Relaxed structures from a DFT study of these cases:
- a 2-atom Rh cluster on hydroxylated α-Al2O3(0001), with 15.3 bridging OH per nm²
- a single Rh adatom on hydroxylated α-Al2O3(0001), with 15.3 bridging OH per nm²
- a 3-atom Rh cluster on hydroxylated α-Al2O3(0001), with 15.3 bridging OH per nm²
- a 4-atom Rh cluster on hydroxylated α-Al2O3(0001), with 15.3 bridging OH per nm²
- a 5-atom Rh cluster on hydroxylated α-Al2O3(0001), with 15.3 bridging OH per nm²
- a 6-atom Rh cluster on hydroxylated α-Al2O3(0001), with 15.3 bridging OH per nm²

They can include metastable forms and reference structures, such as a clean host or a free molecule. Learned potentials proposed many of the starting structures, and made any amorphous part.

A slab (Al49H21O84Rh, net moment 1 μB), relaxed in r2SCAN+rVV10 with the first 35 atoms held:
155
Lattice="12.5758 0 0 -6.2879 10.891 0 0 0 26" pbc="T T F"
Al 0.001 0 2
Al 8.085 1.556 2
Al 3.594 3.112 2
Al -0.897 4.668 2
Al 7.187 6.224 2
Al 2.696 7.78 2
Al -1.796 9.336 2
O 11.002 0.59 2.137
O 1.299 1.069 2.137
O 3.871 1.453 2.137
O 6.511 2.146 2.137
O 9.383 2.625 2.137
O -0.621 3.009 2.137
O 2.019 3.702 2.137
O 4.892 4.181 2.137
O 7.464 4.565 2.137
O -2.472 5.258 2.137
O 0.401 5.737 2.137
O 2.972 6.121 2.137
O 5.612 6.814 2.137
O -4.091 7.293 2.137
O -1.519 7.677 2.137
O 1.121 8.369 2.137
O 3.994 8.848 2.137
O 6.565 9.233 2.137
O -3.37 9.925 2.137
O -0.498 10.404 2.137
O 2.074 10.788 2.137
Al 5.39 1.038 3.002
Al 0.899 2.594 3.002
Al 8.984 4.149 3.002
Al 4.492 5.705 3.002
Al 0.001 7.261 3.002
Al -4.49 8.817 3.002
Al 3.594 10.373 3.002
Al 2.697 0.519 3.278
Al 10.779 2.076 3.277
Al 6.288 3.631 3.278
Al 1.797 5.188 3.279
Al -2.694 6.742 3.278
Al 5.39 8.297 3.278
Al 0.899 9.854 3.279
O 4.275 0.064 4.28
O 6.789 0.559 4.276
O 9.598 0.933 4.28
O -0.215 1.62 4.278
O 2.297 2.115 4.278
O 5.105 2.488 4.278
O 7.867 3.177 4.277
O 10.383 3.671 4.277
O 0.613 4.043 4.28
O 3.377 4.732 4.28
O 5.89 5.228 4.277
O 8.699 5.601 4.277
O -1.114 6.288 4.28
O 1.4 6.782 4.279
O 4.207 7.157 4.279
O 6.971 7.844 4.279
O -3.092 8.339 4.278
O -0.283 8.711 4.278
O 2.48 9.4 4.28
O 4.992 9.896 4.278
O -4.774 10.268 4.277
Al 0.003 -0.001 5.14
Al 8.082 1.555 5.151
Al 3.596 3.11 5.154
Al -0.898 4.668 5.156
Al 7.186 6.222 5.154
Al 2.697 7.778 5.155
Al -1.793 9.333 5.155
Al 5.386 1.037 5.611
Al 0.9 2.595 5.605
Al 8.977 4.155 5.606
Al 4.489 5.705 5.611
Al -0.001 7.259 5.612
Al -4.488 8.813 5.608
Al 3.59 10.374 5.611
O 8.362 0.12 6.464
O 11.191 0.483 6.477
O 1.114 0.963 6.465
O 3.869 1.677 6.466
O 6.692 2.03 6.468
O 9.187 2.522 6.453
O -0.621 3.221 6.466
O 2.203 3.589 6.467
O 4.706 4.076 6.466
O 7.462 4.79 6.462
O -2.286 5.141 6.467
O 0.213 5.627 6.47
O 2.974 6.345 6.468
O 5.794 6.701 6.47
O 8.299 7.187 6.466
O -1.519 7.898 6.465
O 1.305 8.255 6.47
O 3.809 8.748 6.471
O 6.564 9.451 6.458
O -3.189 9.811 6.472
O -0.683 10.299 6.467
Al 2.706 0.515 7.401
Al 10.752 2.085 7.364
Al 6.291 3.629 7.39
Al 1.8 5.184 7.392
Al -2.691 6.739 7.392
Al 5.389 8.292 7.393
Al 0.9 9.852 7.393
Al 8.062 1.573 7.725
Al 3.575 3.132 7.724
Al -0.92 4.681 7.733
Al 7.166 6.243 7.725
Al 2.672 7.799 7.727
Al -1.816 9.354 7.726
Al 6.286 10.883 7.691
O 6.944 0.442 8.614
O 9.618 1.109 8.559
O -0.352 1.56 8.619
O 2.434 2.005 8.599
H 0.403 2.184 8.568
O 5.114 2.654 8.567
O 7.662 3.097 8.623
O 10.529 3.541 8.589
H 8.419 3.707 8.648
O 0.626 4.199 8.563
O 3.172 4.652 8.629
O 6.04 5.111 8.609
O 8.707 5.765 8.566
O -1.321 6.203 8.63
O 1.547 6.663 8.609
O 4.215 7.334 8.576
O 6.763 7.768 8.625
O -2.945 8.221 8.605
O -0.275 8.877 8.57
O 2.272 9.32 8.631
O 5.155 9.797 8.623
O -4.766 10.436 8.57
O -2.214 10.877 8.628
H 4.825 0.602 8.655
H 3.927 5.264 8.656
H -0.568 6.817 8.658
H 7.519 8.379 8.657
H 3.022 9.938 8.659
H 7.339 0.165 9.445
H 6.429 4.828 9.44
H 1.928 6.379 9.443
H -2.569 7.947 9.445
H 5.57 9.515 9.446
H 9.788 1.379 9.477
H 2.763 1.737 9.46
H 5.282 2.898 9.477
H -1.763 3.258 9.475
H 0.782 4.414 9.483
H 8.881 6.003 9.476
H 4.376 7.601 9.48
H -0.112 9.139 9.476
H -4.687 10.718 9.486
Rh -0.707 1.29 10.66

A slab (Al49H21O84Rh, net moment 1 μB), relaxed in r2SCAN+rVV10 with the first 35 atoms held:
155
Lattice="12.5758 0 0 -6.2879 10.891 0 0 0 26" pbc="T T F"
Al 0.001 0 2
Al 8.085 1.556 2
Al 3.594 3.112 2
Al -0.897 4.668 2
Al 7.187 6.224 2
Al 2.696 7.78 2
Al -1.796 9.336 2
O 11.002 0.59 2.137
O 1.299 1.069 2.137
O 3.871 1.453 2.137
O 6.511 2.146 2.137
O 9.383 2.625 2.137
O -0.621 3.009 2.137
O 2.019 3.702 2.137
O 4.892 4.181 2.137
O 7.464 4.565 2.137
O -2.472 5.258 2.137
O 0.401 5.737 2.137
O 2.972 6.121 2.137
O 5.612 6.814 2.137
O -4.091 7.293 2.137
O -1.519 7.677 2.137
O 1.121 8.369 2.137
O 3.994 8.848 2.137
O 6.565 9.233 2.137
O -3.37 9.925 2.137
O -0.498 10.404 2.137
O 2.074 10.788 2.137
Al 5.39 1.038 3.002
Al 0.899 2.594 3.002
Al 8.984 4.149 3.002
Al 4.492 5.705 3.002
Al 0.001 7.261 3.002
Al -4.49 8.817 3.002
Al 3.594 10.373 3.002
Al 2.695 0.519 3.282
Al 10.78 2.075 3.281
Al 6.289 3.63 3.281
Al 1.797 5.187 3.282
Al -2.692 6.743 3.28
Al 5.389 8.3 3.28
Al 0.898 9.854 3.281
O 4.275 0.066 4.281
O 6.788 0.56 4.278
O 9.597 0.933 4.279
O -0.215 1.621 4.281
O 2.298 2.114 4.28
O 5.106 2.49 4.28
O 7.869 3.178 4.281
O 10.382 3.671 4.279
O 0.616 4.044 4.279
O 3.378 4.732 4.282
O 5.891 5.228 4.279
O 8.7 5.6 4.278
O -1.114 6.288 4.281
O 1.398 6.782 4.277
O 4.209 7.156 4.281
O 6.971 7.845 4.279
O -3.093 8.338 4.279
O -0.284 8.712 4.279
O 2.477 9.401 4.277
O 4.993 9.894 4.278
O -4.776 10.267 4.281
Al 7.189 6.223 5.137
Al 0 0 5.155
Al 8.084 1.555 5.153
Al 3.594 3.11 5.154
Al -0.895 4.666 5.154
Al 2.692 7.778 5.151
Al -1.794 9.334 5.153
Al 5.387 1.038 5.613
Al 0.897 2.591 5.615
Al 8.986 4.146 5.611
Al 4.488 5.707 5.613
Al -0.003 7.261 5.614
Al -4.489 8.819 5.607
Al 3.587 10.379 5.608
O 8.358 0.122 6.461
O 11.188 0.474 6.467
O 1.112 0.958 6.47
O 3.871 1.679 6.467
O 6.693 2.034 6.469
O 9.197 2.518 6.466
O -0.622 3.231 6.464
O 2.205 3.589 6.469
O 4.708 4.081 6.472
O 7.459 4.783 6.458
O -2.289 5.145 6.47
O 0.215 5.63 6.466
O 2.969 6.344 6.463
O 5.804 6.706 6.473
O 8.3 7.186 6.465
O -1.522 7.9 6.465
O 1.303 8.255 6.467
O 3.797 8.744 6.452
O 6.564 9.445 6.467
O -3.186 9.813 6.467
O -0.684 10.299 6.466
Al 2.698 0.517 7.392
Al 10.783 2.071 7.392
Al 6.287 3.624 7.392
Al 1.798 5.185 7.392
Al -2.684 6.739 7.399
Al 5.363 8.308 7.361
Al 0.901 9.852 7.389
Al 12.553 0.013 7.735
Al 8.064 1.576 7.725
Al 3.57 3.133 7.728
Al -0.919 4.686 7.726
Al 7.187 6.216 7.689
Al 2.672 7.797 7.727
Al -1.815 9.355 7.725
O 6.936 0.445 8.607
O 9.605 1.098 8.566
O -0.424 1.536 8.631
O 2.445 1.996 8.609
O 5.114 2.669 8.576
O 7.661 3.102 8.623
O -2.048 3.554 8.604
O 0.622 4.209 8.569
O 3.169 4.654 8.63
O 6.057 5.135 8.633
O 8.71 5.769 8.568
O -1.316 6.211 8.626
O 1.551 6.666 8.613
O 4.228 7.329 8.553
O 6.829 7.782 8.618
O -2.955 8.228 8.6
H 7.582 8.411 8.59
O -0.275 8.877 8.566
O 2.272 9.321 8.621
O 5.137 9.764 8.588
H 3.029 9.931 8.648
O -4.764 10.421 8.566
O -2.218 10.876 8.629
H 4.825 0.597 8.657
H 0.328 2.151 8.658
H 8.418 3.712 8.654
H 3.915 5.275 8.661
H -0.564 6.826 8.653
H 7.318 0.163 9.442
H 2.823 1.715 9.445
H -1.68 3.284 9.449
H 6.486 4.84 9.444
H 1.939 6.393 9.448
H 9.781 1.328 9.477
H 5.276 2.934 9.481
H 0.79 4.462 9.476
H 8.787 6.044 9.486
H 4.423 7.567 9.479
H -2.625 7.959 9.46
H -0.103 9.113 9.477
H 5.405 9.469 9.473
H -4.606 10.642 9.484
Rh 6.412 7.4 10.631

A slab (Al49H21O84Rh, net moment 1 μB), relaxed in r2SCAN+rVV10 with the first 35 atoms held:
155
Lattice="12.5758 0 0 -6.2879 10.891 0 0 0 26" pbc="T T F"
Al 0.001 0 2
Al 8.085 1.556 2
Al 3.594 3.112 2
Al -0.897 4.668 2
Al 7.187 6.224 2
Al 2.696 7.78 2
Al -1.796 9.336 2
O 11.002 0.59 2.137
O 1.299 1.069 2.137
O 3.871 1.453 2.137
O 6.511 2.146 2.137
O 9.383 2.625 2.137
O -0.621 3.009 2.137
O 2.019 3.702 2.137
O 4.892 4.181 2.137
O 7.464 4.565 2.137
O -2.472 5.258 2.137
O 0.401 5.737 2.137
O 2.972 6.121 2.137
O 5.612 6.814 2.137
O -4.091 7.293 2.137
O -1.519 7.677 2.137
O 1.121 8.369 2.137
O 3.994 8.848 2.137
O 6.565 9.233 2.137
O -3.37 9.925 2.137
O -0.498 10.404 2.137
O 2.074 10.788 2.137
Al 5.39 1.038 3.002
Al 0.899 2.594 3.002
Al 8.984 4.149 3.002
Al 4.492 5.705 3.002
Al 0.001 7.261 3.002
Al -4.49 8.817 3.002
Al 3.594 10.373 3.002
Al 2.697 0.519 3.281
Al 10.779 2.076 3.281
Al 6.288 3.631 3.282
Al 1.797 5.187 3.283
Al -2.694 6.743 3.282
Al 5.39 8.297 3.282
Al 0.899 9.854 3.283
O 4.275 0.065 4.282
O 6.788 0.558 4.277
O 9.599 0.933 4.281
O -0.216 1.621 4.279
O 2.297 2.115 4.279
O 5.105 2.489 4.279
O 7.867 3.178 4.278
O 10.383 3.671 4.278
O 0.614 4.043 4.281
O 3.377 4.733 4.281
O 5.89 5.228 4.278
O 8.699 5.601 4.279
O -1.114 6.288 4.282
O 1.4 6.782 4.28
O 4.208 7.157 4.28
O 6.97 7.845 4.281
O -3.091 8.339 4.279
O -0.283 8.711 4.28
O 2.48 9.4 4.282
O 4.992 9.895 4.279
O -4.774 10.268 4.278
Al 0.003 0 5.138
Al 8.082 1.555 5.151
Al 3.596 3.111 5.153
Al -0.898 4.668 5.156
Al 7.186 6.222 5.153
Al 2.696 7.778 5.155
Al -1.793 9.333 5.154
Al 5.386 1.037 5.614
Al 0.9 2.595 5.607
Al 8.977 4.155 5.609
Al 4.489 5.705 5.613
Al -0.002 7.259 5.615
Al -4.489 8.813 5.611
Al 3.59 10.374 5.614
O 8.36 0.12 6.463
O 11.193 0.483 6.474
O 1.114 0.963 6.466
O 3.868 1.677 6.466
O 6.693 2.031 6.468
O 9.187 2.521 6.452
O -0.622 3.221 6.467
O 2.204 3.59 6.467
O 4.706 4.075 6.467
O 7.46 4.79 6.462
O -2.286 5.142 6.468
O 0.213 5.627 6.471
O 2.973 6.346 6.468
O 5.795 6.701 6.47
O 8.299 7.186 6.467
O -1.52 7.898 6.465
O 1.306 8.256 6.47
O 3.81 8.748 6.472
O 6.562 9.451 6.459
O -3.188 9.812 6.471
O -0.684 10.298 6.467
Al 2.706 0.516 7.399
Al 10.753 2.085 7.36
Al 6.291 3.628 7.389
Al 1.8 5.185 7.392
Al -2.691 6.738 7.392
Al 5.388 8.291 7.392
Al 0.899 9.852 7.392
Al 8.062 1.573 7.726
Al 3.575 3.132 7.725
Al -0.921 4.681 7.736
Al 7.166 6.243 7.726
Al 2.672 7.8 7.728
Al -1.817 9.354 7.727
Al 6.287 10.883 7.69
O 6.941 0.442 8.613
O 9.617 1.106 8.554
O -0.356 1.559 8.618
O 2.434 2.006 8.599
H 0.398 2.187 8.586
O 5.114 2.654 8.566
O 7.661 3.097 8.621
O 10.527 3.541 8.589
H 8.418 3.707 8.649
O 0.626 4.198 8.565
O 3.172 4.652 8.629
O 6.038 5.112 8.608
O 8.707 5.765 8.566
O -1.322 6.204 8.631
O 1.546 6.664 8.609
O 4.215 7.335 8.575
O 6.762 7.769 8.624
O -2.947 8.222 8.604
O -0.276 8.877 8.569
O 2.271 9.321 8.631
O 5.157 9.801 8.63
O -4.765 10.437 8.568
O -2.215 10.878 8.627
H 4.824 0.604 8.653
H 3.926 5.265 8.656
H -0.57 6.819 8.658
H 7.519 8.379 8.655
H 3.017 9.942 8.662
H 7.328 0.17 9.448
H 6.419 4.83 9.442
H 1.922 6.383 9.446
H -2.58 7.951 9.449
H 5.58 9.512 9.446
H 9.807 1.356 9.478
H 2.76 1.737 9.461
H 5.286 2.889 9.477
H -1.778 3.243 9.473
H 0.784 4.417 9.484
H 8.884 5.994 9.477
H 4.379 7.596 9.482
H -0.109 9.13 9.476
H -4.686 10.71 9.487
Rh 11.799 1.208 10.635

A slab (Al49H21O84Rh, net moment 1 μB), relaxed in PBEsol with the first 35 atoms held:
155
Lattice="12.5758 0 0 -6.2879 10.891 0 0 0 26" pbc="T T F"
Al 0.001 0 2
Al 8.085 1.556 2
Al 3.594 3.112 2
Al -0.897 4.668 2
Al 7.187 6.224 2
Al 2.696 7.78 2
Al -1.796 9.336 2
O 11.002 0.59 2.137
O 1.299 1.069 2.137
O 3.871 1.453 2.137
O 6.511 2.146 2.137
O 9.383 2.625 2.137
O -0.621 3.009 2.137
O 2.019 3.702 2.137
O 4.892 4.181 2.137
O 7.464 4.565 2.137
O -2.472 5.258 2.137
O 0.401 5.737 2.137
O 2.972 6.121 2.137
O 5.612 6.814 2.137
O -4.091 7.293 2.137
O -1.519 7.677 2.137
O 1.121 8.369 2.137
O 3.994 8.848 2.137
O 6.565 9.233 2.137
O -3.37 9.925 2.137
O -0.498 10.404 2.137
O 2.074 10.788 2.137
Al 5.39 1.038 3.002
Al 0.899 2.594 3.002
Al 8.984 4.149 3.002
Al 4.492 5.705 3.002
Al 0.001 7.261 3.002
Al -4.49 8.817 3.002
Al 3.594 10.373 3.002
Al 2.695 0.519 3.294
Al 10.781 2.075 3.293
Al 6.288 3.63 3.292
Al 1.797 5.187 3.294
Al -2.692 6.743 3.292
Al 5.389 8.3 3.291
Al 0.898 9.854 3.292
O 4.274 0.068 4.291
O 6.786 0.559 4.287
O 9.6 0.933 4.288
O -0.217 1.622 4.291
O 2.296 2.111 4.29
O 5.109 2.49 4.29
O 7.868 3.179 4.29
O 10.381 3.669 4.288
O 0.618 4.043 4.289
O 3.377 4.734 4.291
O 5.889 5.225 4.287
O 8.704 5.6 4.288
O -1.116 6.29 4.291
O 1.396 6.78 4.286
O 4.212 7.155 4.29
O 6.97 7.847 4.287
O -3.094 8.336 4.288
O -0.282 8.712 4.288
O 2.475 9.403 4.286
O 4.992 9.892 4.288
O -4.773 10.267 4.291
Al 7.189 6.223 5.148
Al 0.001 -0.001 5.171
Al 8.085 1.555 5.166
Al 3.594 3.11 5.167
Al -0.894 4.665 5.167
Al 2.691 7.778 5.164
Al -1.793 9.334 5.166
Al 5.387 1.038 5.625
Al 0.896 2.59 5.628
Al 8.986 4.145 5.623
Al 4.487 5.707 5.625
Al -0.004 7.26 5.626
Al -4.489 8.819 5.619
Al 3.586 10.379 5.619
O 8.357 0.124 6.478
O 11.188 0.472 6.488
O 1.111 0.957 6.491
O 3.871 1.681 6.485
O 6.693 2.034 6.49
O 9.198 2.517 6.484
O -0.623 3.231 6.482
O 2.204 3.588 6.488
O 4.709 4.082 6.491
O 7.458 4.783 6.475
O -2.291 5.145 6.491
O 0.213 5.629 6.484
O 2.967 6.343 6.478
O 5.809 6.706 6.488
O 8.302 7.187 6.484
O -1.523 7.902 6.483
O 1.303 8.254 6.487
O 3.793 8.743 6.466
O 6.564 9.444 6.484
O -3.185 9.813 6.487
O -0.683 10.299 6.484
Al 2.698 0.517 7.411
Al 10.784 2.069 7.412
Al 6.287 3.624 7.412
Al 1.796 5.185 7.41
Al -2.682 6.741 7.423
Al 5.356 8.307 7.374
Al 0.903 9.852 7.408
Al 7.189 6.215 7.711
Al 12.548 0.006 7.769
Al 8.062 1.577 7.753
Al 3.568 3.135 7.755
Al -0.922 4.687 7.754
Al 2.672 7.796 7.759
Al -1.814 9.358 7.751
O 6.932 0.44 8.645
O 9.607 1.084 8.594
O 2.441 1.99 8.647
O 5.116 2.659 8.607
O 10.524 3.548 8.642
O 0.624 4.193 8.597
O 8.713 5.759 8.601
O 4.235 7.305 8.569
O 6.846 7.795 8.643
O -2.958 8.226 8.637
H 7.607 8.442 8.624
O -0.271 8.862 8.595
O 5.126 9.751 8.621
O -4.759 10.401 8.593
H 4.845 0.613 8.677
O -0.419 1.542 8.665
H 0.348 2.164 8.679
O 7.666 3.113 8.656
H 8.438 3.729 8.674
O 3.172 4.665 8.661
O 6.057 5.137 8.676
H 3.923 5.306 8.672
O -1.309 6.221 8.658
O 1.546 6.66 8.65
H -0.543 6.844 8.671
O 2.277 9.331 8.652
H 3.055 9.94 8.667
O -2.212 10.886 8.662
H 7.377 0.118 9.447
H 9.785 1.354 9.505
H 2.88 1.669 9.452
H 5.276 2.971 9.508
H -1.623 3.239 9.457
H 0.793 4.489 9.502
H 6.546 4.815 9.457
H 8.747 6.092 9.515
H 1.992 6.35 9.457
H 4.506 7.551 9.505
H -2.568 7.918 9.472
H -0.099 9.141 9.505
H 5.416 9.382 9.493
H -4.602 10.654 9.513
Rh 6.335 7.404 10.574

A slab (Al49H21O84Rh, net moment 1 μB), relaxed in rev-vdW-DF2 with the first 35 atoms held:
155
Lattice="12.5758 0 0 -6.2879 10.891 0 0 0 26" pbc="T T F"
Al 0.001 0 2
Al 8.085 1.556 2
Al 3.594 3.112 2
Al -0.897 4.668 2
Al 7.187 6.224 2
Al 2.696 7.78 2
Al -1.796 9.336 2
O 11.002 0.59 2.137
O 1.299 1.069 2.137
O 3.871 1.453 2.137
O 6.511 2.146 2.137
O 9.383 2.625 2.137
O -0.621 3.009 2.137
O 2.019 3.702 2.137
O 4.892 4.181 2.137
O 7.464 4.565 2.137
O -2.472 5.258 2.137
O 0.401 5.737 2.137
O 2.972 6.121 2.137
O 5.612 6.814 2.137
O -4.091 7.293 2.137
O -1.519 7.677 2.137
O 1.121 8.369 2.137
O 3.994 8.848 2.137
O 6.565 9.233 2.137
O -3.37 9.925 2.137
O -0.498 10.404 2.137
O 2.074 10.788 2.137
Al 5.39 1.038 3.002
Al 0.899 2.594 3.002
Al 8.984 4.149 3.002
Al 4.492 5.705 3.002
Al 0.001 7.261 3.002
Al -4.49 8.817 3.002
Al 3.594 10.373 3.002
Al 2.695 0.519 3.302
Al 10.781 2.075 3.301
Al 6.288 3.63 3.3
Al 1.797 5.187 3.302
Al -2.692 6.743 3.3
Al 5.389 8.3 3.299
Al 0.898 9.854 3.3
O 4.273 0.067 4.301
O 6.788 0.558 4.297
O 9.599 0.935 4.298
O -0.218 1.622 4.301
O 2.298 2.112 4.299
O 5.108 2.491 4.299
O 7.867 3.179 4.3
O 10.383 3.669 4.298
O 0.617 4.045 4.299
O 3.376 4.733 4.301
O 5.891 5.226 4.298
O 8.702 5.602 4.298
O -1.117 6.289 4.301
O 1.398 6.78 4.296
O 4.211 7.157 4.3
O 6.969 7.845 4.298
O -3.093 8.336 4.298
O -0.282 8.713 4.298
O 2.475 9.402 4.296
O 4.993 9.892 4.297
O -4.774 10.268 4.3
Al 0.001 0 5.184
Al 8.084 1.555 5.18
Al 3.594 3.11 5.181
Al -0.894 4.665 5.182
Al 7.189 6.223 5.164
Al 2.691 7.779 5.178
Al -1.794 9.334 5.181
Al 5.387 1.037 5.642
Al 0.896 2.591 5.644
Al 8.986 4.146 5.639
Al 4.487 5.707 5.642
Al -0.004 7.26 5.643
Al -4.489 8.819 5.636
Al 3.587 10.379 5.636
O 8.357 0.121 6.5
O 11.188 0.475 6.506
O 1.114 0.958 6.509
O 3.87 1.678 6.506
O 6.692 2.035 6.508
O 9.2 2.518 6.505
O -0.623 3.23 6.504
O 2.204 3.59 6.508
O 4.71 4.081 6.51
O 7.458 4.782 6.496
O -2.29 5.147 6.509
O 0.216 5.63 6.505
O 2.968 6.342 6.5
O 5.805 6.709 6.512
O 8.301 7.187 6.507
O -1.523 7.899 6.504
O 1.302 8.256 6.507
O 3.797 8.744 6.487
O 6.564 9.442 6.507
O -3.186 9.815 6.506
O -0.682 10.298 6.505
Al 2.698 0.517 7.439
Al 10.784 2.07 7.439
Al 6.287 3.623 7.439
Al 1.798 5.185 7.439
Al -2.683 6.739 7.448
Al 5.358 8.308 7.404
Al 0.903 9.852 7.436
Al 7.186 6.214 7.741
Al 12.551 0.011 7.79
Al 8.064 1.576 7.778
Al 3.569 3.134 7.781
Al -0.92 4.687 7.78
Al 2.672 7.797 7.782
Al -1.815 9.357 7.778
O 9.607 1.084 8.624
O 5.116 2.655 8.634
O 0.624 4.195 8.627
O 8.713 5.756 8.626
O 4.233 7.313 8.604
O -0.273 8.864 8.625
O 5.124 9.761 8.646
O -4.761 10.407 8.624
O 6.926 0.446 8.669
H 4.841 0.609 8.719
O -0.419 1.541 8.694
O 2.435 1.997 8.671
H 0.344 2.162 8.72
O 7.667 3.108 8.686
O 10.518 3.554 8.666
H 8.434 3.725 8.716
O 3.174 4.66 8.692
O 6.047 5.135 8.693
H 3.929 5.292 8.72
O -1.31 6.217 8.689
O 1.541 6.666 8.676
H -0.548 6.839 8.715
O 6.843 7.787 8.692
O -2.965 8.231 8.66
H 7.608 8.424 8.661
O 2.278 9.327 8.683
H 3.048 9.941 8.709
O -2.212 10.882 8.692
H 7.324 0.155 9.506
H 9.784 1.326 9.543
H 2.828 1.706 9.509
H 5.278 2.934 9.546
H -1.676 3.276 9.513
H 0.792 4.461 9.542
H 6.488 4.836 9.508
H 1.945 6.385 9.513
H 4.453 7.557 9.539
H -2.624 7.954 9.526
H -0.102 9.113 9.543
H 5.401 9.444 9.536
H -4.605 10.64 9.55
H 8.777 6.046 9.552
Rh 6.405 7.457 10.688

A slab (Al49H21O84Rh2, net moment 4 μB), relaxed in r2SCAN+rVV10 with the first 35 atoms held:
156
Lattice="12.5758 0 0 -6.2879 10.891 0 0 0 26" pbc="T T F"
Al 0.001 0 2
Al 8.085 1.556 2
Al 3.594 3.112 2
Al -0.897 4.668 2
Al 7.187 6.224 2
Al 2.696 7.78 2
Al -1.796 9.336 2
O 11.002 0.59 2.137
O 1.299 1.069 2.137
O 3.871 1.453 2.137
O 6.511 2.146 2.137
O 9.383 2.625 2.137
O -0.621 3.009 2.137
O 2.019 3.702 2.137
O 4.892 4.181 2.137
O 7.464 4.565 2.137
O -2.472 5.258 2.137
O 0.401 5.737 2.137
O 2.972 6.121 2.137
O 5.612 6.814 2.137
O -4.091 7.293 2.137
O -1.519 7.677 2.137
O 1.121 8.369 2.137
O 3.994 8.848 2.137
O 6.565 9.233 2.137
O -3.37 9.925 2.137
O -0.498 10.404 2.137
O 2.074 10.788 2.137
Al 5.39 1.038 3.002
Al 0.899 2.594 3.002
Al 8.984 4.149 3.002
Al 4.492 5.705 3.002
Al 0.001 7.261 3.002
Al -4.49 8.817 3.002
Al 3.594 10.373 3.002
Al 2.694 0.52 3.279
Al 10.78 2.076 3.282
Al 6.289 3.632 3.282
Al 1.798 5.186 3.28
Al -2.695 6.741 3.281
Al 5.391 8.297 3.282
Al 0.9 9.855 3.28
O 4.277 0.064 4.276
O 6.791 0.56 4.28
O 9.595 0.931 4.283
O -0.218 1.622 4.278
O 2.296 2.116 4.273
O 5.109 2.487 4.281
O 7.868 3.177 4.284
O 10.381 3.672 4.279
O 0.613 4.046 4.277
O 3.377 4.732 4.279
O 5.892 5.226 4.279
O 8.699 5.601 4.281
O -1.114 6.29 4.281
O 1.399 6.783 4.277
O 4.21 7.155 4.278
O 6.972 7.844 4.283
O -3.092 8.338 4.278
O -0.283 8.714 4.279
O 2.478 9.401 4.284
O 4.992 9.894 4.278
O -4.774 10.268 4.28
Al 0 0 5.148
Al 2.701 7.775 5.15
Al -1.797 9.335 5.139
Al 8.086 1.558 5.156
Al 3.592 3.11 5.153
Al -0.899 4.667 5.154
Al 7.187 6.221 5.16
Al 5.389 1.048 5.606
Al 0.894 2.601 5.607
Al 8.981 4.154 5.617
Al 4.492 5.701 5.615
Al -0.001 7.255 5.608
Al -4.495 8.813 5.614
Al 3.593 10.372 5.613
O 3.854 1.664 6.445
O 8.358 0.12 6.48
O 11.187 0.478 6.464
O 1.103 0.966 6.456
O 6.705 2.022 6.483
O 9.203 2.521 6.468
O -0.622 3.237 6.46
O 2.202 3.588 6.462
O 4.704 4.067 6.461
O 7.463 4.786 6.472
O -2.287 5.15 6.471
O 0.216 5.631 6.464
O 2.969 6.344 6.46
O 5.8 6.699 6.469
O 8.303 7.189 6.475
O -1.517 7.904 6.461
O 1.304 8.254 6.465
O 3.809 8.74 6.464
O 6.567 9.457 6.468
O -3.185 9.814 6.47
O -0.676 10.312 6.467
Al 2.666 0.526 7.365
Al 10.796 2.082 7.39
Al 6.285 3.629 7.406
Al 1.8 5.183 7.392
Al -2.693 6.743 7.4
Al 5.395 8.291 7.392
Al 0.904 9.836 7.36
Al 12.549 0.016 7.72
Al 8.092 1.592 7.732
Al 3.566 3.131 7.728
Al -0.915 4.695 7.728
Al 7.165 6.238 7.739
Al 2.677 7.787 7.723
Al -1.799 9.338 7.697
H 4.786 0.705 8.488
O 5.115 2.641 8.513
O 4.102 0.012 8.58
O 9.636 1.109 8.562
O -0.409 1.544 8.62
O 2.455 1.99 8.608
H 0.347 2.154 8.646
O 7.665 3.098 8.641
O -2.04 3.563 8.607
O 0.626 4.211 8.562
O 3.164 4.654 8.618
O 6.025 5.11 8.597
O 8.712 5.779 8.579
O -1.315 6.22 8.625
O 1.536 6.675 8.597
O 4.216 7.323 8.565
O 6.761 7.765 8.632
O -2.921 8.246 8.625
O -0.261 8.935 8.578
O 2.302 9.334 8.609
O 5.133 9.78 8.603
H 3.097 9.897 8.598
O -4.769 10.45 8.584
H 8.407 3.726 8.683
H 3.926 5.256 8.655
H -0.555 6.824 8.667
H 7.51 8.382 8.675
O 7.057 0.451 8.759
H 1.38 10.799 9.291
H 9.812 1.327 9.477
H 2.825 1.751 9.474
H 5.293 2.534 9.473
H -1.67 3.291 9.45
H 0.818 4.411 9.478
H 6.296 4.813 9.468
H 8.872 6.019 9.492
H 1.872 6.416 9.458
H 4.39 7.534 9.482
H -2.515 7.963 9.451
H -0.216 9.281 9.481
H 5.495 9.509 9.45
H -4.67 10.814 9.468
Rh 6.227 1.092 10.814
Rh -2.047 10.838 10.811
